Relaxed structures: amorphous La50Si43Ta7 oxide

A learned potential made each cell by melting and quenching, and set its density. DFT then relaxed only the atoms.

A cell of the glass (La14O50Si12Ta2), relaxed in r2SCAN:
78
Lattice="10.4838 0 0 0 10.4838 0 0 0 10.4838" pbc="T T T"
O 9.269 1.908 0.124
O 4.842 5.454 0.121
O 0.811 7.847 0.075
O 4.791 2.061 0.329
Si 6.24 6.201 0.294
La 2.427 5.703 0.359
Ta 2.985 2.359 0.644
Si 8.908 0.417 0.749
O 7.275 0.357 0.876
Si 10.179 3.07 0.866
O 5.945 7.748 0.994
La 6.868 2.903 1.276
O 7.219 5.356 1.285
O 1.015 2.306 1.451
Si 0.26 7.946 1.641
O 3.471 7.557 1.913
O 9.167 3.531 2.03
O 3.044 3.88 1.966
O 9.137 7.935 1.969
O 3.135 0.833 2.244
O 9.38 0.322 2.313
O 0.803 6.499 2.275
Si 4.976 7.911 2.308
O 1.055 9.099 2.458
O 5.062 9.556 2.65
La 9.008 5.674 2.943
Si 3.93 0.016 3.4
La 0.868 0.883 3.395
O 5.753 7.266 3.543
La 7.681 9.305 3.511
O 4.935 3.439 3.626
Si 3.323 3.899 3.574
O 7.057 1.899 3.742
O 3.408 5.382 4.198
O 2.335 2.913 4.368
La 1.997 7.375 4.353
O 2.933 9.713 4.389
O 4.695 0.981 4.48
Si 5.682 2.267 4.501
O 7.614 4.466 4.512
O 10 2.657 4.572
O 8.343 7.344 4.828
O 10.455 5.816 4.952
La 5.678 5.695 5.235
Ta 8.333 2.853 5.327
O 6.539 9.589 5.57
Si 9.653 7.01 5.756
O 0.205 8.29 5.767
O 8.355 0.957 5.921
O 6.039 2.86 5.961
La 0.981 3.801 6.222
O 3.857 7.502 6.312
Si 7.409 10.39 6.705
La 4.303 9.862 6.754
O 8.947 3.691 6.87
O 1.996 5.734 6.858
O 9.399 6.627 7.326
O 4.576 5.259 7.366
Si 3.356 6.388 7.44
O 3.481 1.504 7.6
O 8.288 9.347 7.583
O 6.328 0.522 7.75
O 0.882 1.976 7.705
O 1.934 9.924 7.985
Si 2.054 1.069 8.256
La 10.398 8.697 8.259
La 5.088 3.103 8.414
La 8.688 4.931 8.926
O 2.972 7.018 8.903
O 4.646 9.304 9.042
O 7.02 3.53 9.506
O 7.098 6.693 9.477
La 6.865 9.26 9.568
O 2.833 3.577 9.766
O 2.238 0.969 9.927
O 9.345 9.798 10.152
O 0.039 4.334 10.394
La 2.947 9.147 10.355

A cell of the glass (La14O50Si12Ta2), relaxed in r2SCAN:
78
Lattice="10.4838 0 0 0 10.4838 0 0 0 10.4838" pbc="T T T"
Si 4.847 2.375 0.075
O 9.769 7.521 0.331
O 1.196 9.326 0.369
O 5.151 5.43 0.525
Si 6.712 5.875 0.504
O 3.454 3.035 0.578
La 8.513 9.595 0.612
Si 0.862 7.765 0.778
O 10.24 4.851 1.054
O 6.214 10.01 1.055
O 6.746 7.401 1.161
O 5.885 2.359 1.308
La 8.505 2.723 1.326
O 0.656 2.488 1.375
La 2.205 0.804 1.538
O 7.532 4.975 1.58
Ta 4.912 8.215 1.801
Si 0.692 3.958 2.039
O 0.966 7.388 2.325
O 3.873 9.704 2.253
O 3.951 6.854 2.54
O 2.031 4.623 2.599
La 4.357 4.157 2.717
O 8.457 0.886 2.788
La 8.981 6.603 2.809
O 9.032 8.842 2.75
La 5.737 0.752 3.284
O 3.405 1.949 3.315
O 0.814 0.177 3.426
O 10.145 3.628 3.368
O 5.94 8.709 3.404
O 6.394 2.985 4.015
Ta 9.508 10.286 4.072
La 2.09 6.842 4.272
O 10.388 5.843 4.649
Si 6.756 8.506 4.784
Si 10.053 4.295 4.86
O 3.808 5.184 4.883
O 7.439 7.071 4.894
O 7.579 9.879 4.972
La 1.98 1.419 5.146
O 8.509 4.102 5.337
O 10.084 8.681 5.305
O 4.475 0.325 5.378
Si 7.076 3.323 5.429
O 9.885 1.018 5.474
O 2.862 8.687 5.512
O 0.686 3.631 5.863
O 5.571 8.446 6.002
Si 4.18 9.366 6.072
O 6.058 4.434 6.154
Si 4.355 4.555 6.258
O 7.165 2.078 6.46
O 3.764 3.076 6.516
Si 10.09 8.178 6.848
La 6.714 6.532 7.252
O 0.911 7.277 7.291
O 8.854 7.268 7.431
La 5.171 1.439 7.533
Si 0.705 3.303 7.533
O 4.321 5.629 7.495
O 1.189 1.766 7.571
O 3.927 9.78 7.632
La 9.084 1.104 7.766
O 10.251 9.487 7.861
O 9.656 3.468 8.062
O 1.498 4.434 8.354
La 2.013 8.846 8.587
O 6.505 10.134 8.902
O 5.268 3.095 9.19
La 9.988 5.752 9.171
O 7.395 5.87 9.498
La 3.373 5.021 9.573
O 4.411 0.8 10.096
O 1.719 6.876 10.149
Si 5.448 9.959 10.093
O 8.827 1.173 10.152
O 4.534 8.597 10.271

A cell of the glass (La14O50Si12Ta2), relaxed in r2SCAN:
78
Lattice="10.4838 0 0 0 10.4838 0 0 0 10.4838" pbc="T T T"
La 4.633 7.115 0.147
O 8.261 10.443 0.115
O 10.068 3.333 0.352
O 7.188 6.065 0.417
O 4.728 4.574 0.497
Ta 4.671 0.87 0.646
Si 7.168 9.377 0.674
O 1.286 5.199 1.049
O 1.01 9.452 1.252
La 10.03 1.066 1.373
Si 2.613 9.518 1.373
O 5.395 2.357 1.634
Si 0.065 4.231 1.641
O 5.975 10.155 1.602
O 7.956 8.34 1.71
O 3.182 0.478 2.001
Si 5.097 3.908 2.009
O 9.302 5.149 2.184
Ta 7.34 6.511 2.243
O 3.202 8.252 2.191
O 6.431 4.636 2.629
O 5.618 7.171 2.6
O 0.584 3.136 2.75
La 10.443 7.835 2.843
O 8.277 1.733 3.041
O 3.872 4.121 3.027
O 9.787 10.166 3.429
O 1.296 6.32 3.938
La 3.473 6.387 3.925
O 8.326 6.802 3.905
La 5.271 9.574 4.021
La 8.167 3.78 4.09
Si 8.713 0.639 4.167
La 2.421 2.321 4.318
O 4.764 1.318 4.41
O 7.495 10.22 4.738
O 1.944 0.234 4.875
O 3.231 8.484 5.283
O 9.4 1.63 5.358
O 0.488 8.445 5.372
O 6.805 2.711 5.708
Si 1.848 9.322 5.677
Si 5.441 1.895 5.772
O 9.707 4.235 5.791
O 2.785 5.031 6.001
O 5.898 8.082 5.96
La 8.416 8.364 6.166
O 4.224 2.927 6.277
O 5.246 5.453 6.251
La 0.711 6.049 6.274
Si 10.041 2.743 6.401
O 1.164 2.62 6.528
O 5.55 0.647 6.816
Si 4.06 4.466 6.787
Si 5.787 6.826 7.001
O 1.963 9.517 7.33
O 7.274 6.514 7.507
O 9.828 7.217 7.691
O 8.806 9.934 7.739
O 9.414 2.721 7.898
La 4.262 9.531 7.968
O 4.739 7.244 8.162
La 7.533 1.271 8.343
O 3.906 4.407 8.423
O 0.75 5.164 8.904
La 1.281 2.793 9.015
La 0.13 9.155 9.029
O 6.252 3.305 9.123
La 8.65 5.572 9.146
O 5.544 0.53 9.549
Si 4.769 3.601 9.599
O 0.582 0.861 9.755
O 2.354 7.103 9.927
O 3.744 2.363 10.015
O 6.339 8.552 10.056
Si 1.092 6.157 10.178
O 3.485 9.692 10.435
O 10.22 7.036 10.465

A cell of the glass (La14O50Si12Ta2), relaxed in r2SCAN:
78
Lattice="10.4838 0 0 0 10.4838 0 0 0 10.4838" pbc="T T T"
O 5.291 9.138 0.014
O 4.849 1.33 0.126
La 9.684 7.682 0.179
O 9.697 2.784 0.442
Ta 3.666 10.438 0.793
La 0.936 4.424 1.263
O 1.527 6.675 1.286
O 2.31 0.999 1.532
O 7.304 1.254 1.629
La 5.707 7.482 1.589
La 7.736 3.69 1.686
O 5.54 4.52 1.738
O 0.595 8.95 1.774
O 9.341 5.633 1.877
O 3.292 8.711 1.947
O 3.082 4.082 2.04
O 7.923 8.825 2.005
La 0.055 0.699 2.067
Si 1.817 7.962 2.219
O 5.04 0.053 2.63
Si 4.323 4.726 2.818
Si 6.377 0.908 2.909
O 9.737 2.802 3.171
O 4.403 6.281 3.24
Si 9.077 5.85 3.473
O 6.238 2.418 3.567
O 7.617 5.255 3.768
O 1.895 7.709 3.833
O 9.274 7.368 3.949
Ta 8.044 8.852 3.887
O 7.211 0.176 4.115
O 6.348 8.026 4.102
O 10.325 5.073 4.247
O 9.765 10.043 4.175
O 4.517 4.063 4.374
Si 10.297 3.416 4.568
La 3.778 9.198 4.584
O 1.328 3.063 4.893
O 1.83 10.397 4.947
Si 5.531 2.914 4.963
Si 0.358 10.005 5.42
La 5.855 6.089 5.471
O 4.882 1.544 5.585
O 9.307 3.161 5.84
La 1.388 6.431 5.761
O 6.488 3.596 6.04
O 8.17 8.884 6.039
O 3.899 7.321 6.1
La 8.091 1.118 6.311
O 0.275 8.571 6.255
O 10.325 0.598 6.51
O 9.427 6.495 6.706
La 1.692 2.105 6.989
Si 9.267 8.091 6.977
O 3.92 10.118 6.993
Si 4.739 1.018 7.194
O 0.943 4.508 7.361
O 6.217 0.683 7.772
La 8.734 4.504 7.764
O 6.752 6.118 7.79
O 3.958 2.218 7.95
O 1.882 6.761 8.215
La 3.78 8.157 8.514
O 9.122 8.493 8.52
O 8.556 1.977 8.606
Si 1.275 5.342 8.728
O 0.737 1.901 9.001
Si 6.463 5.904 9.385
O 10.341 5.527 9.545
Si 9.79 1.711 9.663
O 6.805 4.312 9.689
O 2.262 4.496 9.698
O 4.903 6.216 9.759
O 2.778 9.773 9.812
La 7.004 0.149 9.995
La 4.36 3.577 10.134
O 9.476 0.269 10.409
O 7.38 6.8 10.401

A cell of the glass (La14O50Si12Ta2), relaxed in r2SCAN:
78
Lattice="10.4838 0 0 0 10.4838 0 0 0 10.4838" pbc="T T T"
O 5.249 5.493 0.271
O 8.587 3.151 0.395
O 1.758 9.627 0.368
O 7.105 8.104 0.531
O 0.4 5.542 0.627
La 2.784 5.47 0.965
O 9.818 8.409 0.952
O 4.526 9.93 1.049
La 4.091 1.899 1.092
Si 8.336 8.358 1.589
O 6.672 1.932 1.74
La 0.033 0.152 1.809
Si 8.003 2.878 1.905
O 8.218 9.824 2.251
La 6.042 6.021 2.401
O 4.208 3.881 2.565
O 7.759 4.341 2.612
O 3.494 7.018 2.641
O 8.241 7.077 2.572
O 9.234 2.181 2.77
La 9.927 5.534 2.943
O 1.701 5.223 3.247
La 6.194 0.005 3.307
O 3.959 0.924 3.386
O 5.865 8.032 3.578
O 1.305 1.189 3.719
O 0.776 7.661 4.046
Si 4.193 3.792 4.188
Ta 2.579 6.609 4.194
Si 2.764 1.287 4.393
O 5.614 3.19 4.701
O 4.052 5.318 4.707
O 3.04 2.852 4.897
O 9.754 9.983 4.852
O 7.395 1.257 5.121
Si 5.402 8.073 5.124
La 9.706 2.093 5.156
Si 10.439 8.548 5.194
O 3.76 7.907 5.272
O 10.256 4.592 5.431
O 5.889 9.541 5.6
O 2.888 0.462 5.824
Si 6.613 2.532 5.819
O 9.25 7.674 5.877
O 7.83 3.555 6.109
O 6.023 6.952 6.121
O 1.915 6.03 6.213
O 1.16 8.884 6.254
Si 0.756 4.974 6.685
La 7.941 9.605 6.769
Si 2.077 10.026 6.9
La 7.998 5.799 6.962
O 5.812 2.109 7.162
O 1.357 3.633 7.415
O 9.151 1.308 7.596
La 3.854 6.973 7.586
O 1.226 0.731 7.676
O 10.335 5.617 7.948
La 3.475 2.549 7.951
O 2.967 9.241 7.969
O 4.361 4.831 8.33
O 7.574 7.717 8.41
O 9.923 9.45 8.445
Si 10.286 0.519 8.508
O 7.02 4.621 8.815
O 7.052 10.132 9.144
La 7.29 1.965 9.24
O 5.104 8.335 9.291
Si 5.54 4.582 9.447
O 3.629 0.76 9.475
La 0.383 7.619 9.542
Si 6.703 8.573 9.482
La 0.196 3.687 9.709
O 5.26 2.999 9.829
O 2.676 7.323 9.795
O 10.309 1.191 9.975
Ta 3.478 9.432 10.083
O 2.367 3.329 10.406

A cell of the glass (La14O50Si12Ta2), relaxed in r2SCAN:
78
Lattice="10.4838 0 0 0 10.4838 0 0 0 10.4838" pbc="T T T"
O 5.385 10.203 0
O 8.042 9.976 0.133
O 1.103 1.65 0.285
La 9.89 6.414 0.265
O 4.159 5.499 0.426
La 0.018 10.163 0.532
La 4.267 7.829 0.792
O 2.672 9.721 0.913
O 0.637 4.465 1.02
O 7.715 5.371 1.315
O 6.319 7.608 1.931
O 9.72 8.355 1.964
O 3.639 1.135 2.31
La 7.632 2.971 2.315
O 8.991 1.056 2.421
Si 2.67 10.317 2.414
Si 7.077 6.291 2.494
Si 0.528 4.579 2.637
La 7.671 9.628 2.556
O 5.225 3.03 2.693
O 0.391 6.18 2.738
O 3.11 6.877 2.696
O 1.169 0.151 2.803
O 9.645 3.891 3.163
Si 4.832 1.612 3.318
O 1.737 3.837 3.384
O 3.5 9.321 3.419
O 6.123 0.675 3.492
O 6.263 5.361 3.547
O 8.217 6.866 3.538
La 3.929 4.809 3.569
Ta 10.047 7.629 3.832
Si 2.928 7.875 3.954
La 0.102 1.821 4.059
O 1.391 8.144 4.42
O 9.344 9.255 4.529
O 7.649 2.932 4.636
O 4.209 1.864 4.826
O 3.789 7.243 5.15
La 7.975 5.067 5.403
O 9.982 6.489 5.429
O 1.898 0.801 5.749
O 3.326 4.508 5.875
O 10.473 3.606 5.991
Si 3.421 1.122 6.096
O 9.385 1.198 6.226
La 6.806 1.558 6.236
La 0.203 9.597 6.577
O 4.388 10.386 6.565
O 5.82 3.752 6.804
La 1.234 5.508 6.762
O 6.924 7.047 6.807
Si 9.758 2.585 7.022
Si 4.226 3.846 7.031
La 4.732 8.113 7.036
O 3.638 2.291 7.302
O 8.336 3.293 7.399
O 1.673 7.788 7.413
O 9.081 8.513 7.835
Si 7.771 7.626 8.091
O 0.198 2.211 8.286
O 3.982 4.864 8.315
O 6.863 0.799 8.492
O 6.605 8.618 8.8
O 1.603 10.05 8.752
O 0.436 4.922 8.873
Si 1.953 8.46 8.877
O 8.082 6.346 9.063
O 3.558 8.223 9.074
La 7.203 4.097 9.249
Si 6.766 10.115 9.607
La 3.438 1.083 9.883
Ta 0.453 3.249 9.936
O 2.585 3.408 9.918
Si 3.939 4.29 9.896
O 5.14 3.174 9.964
O 1.033 7.884 10.073
O 9.058 3.225 10.364
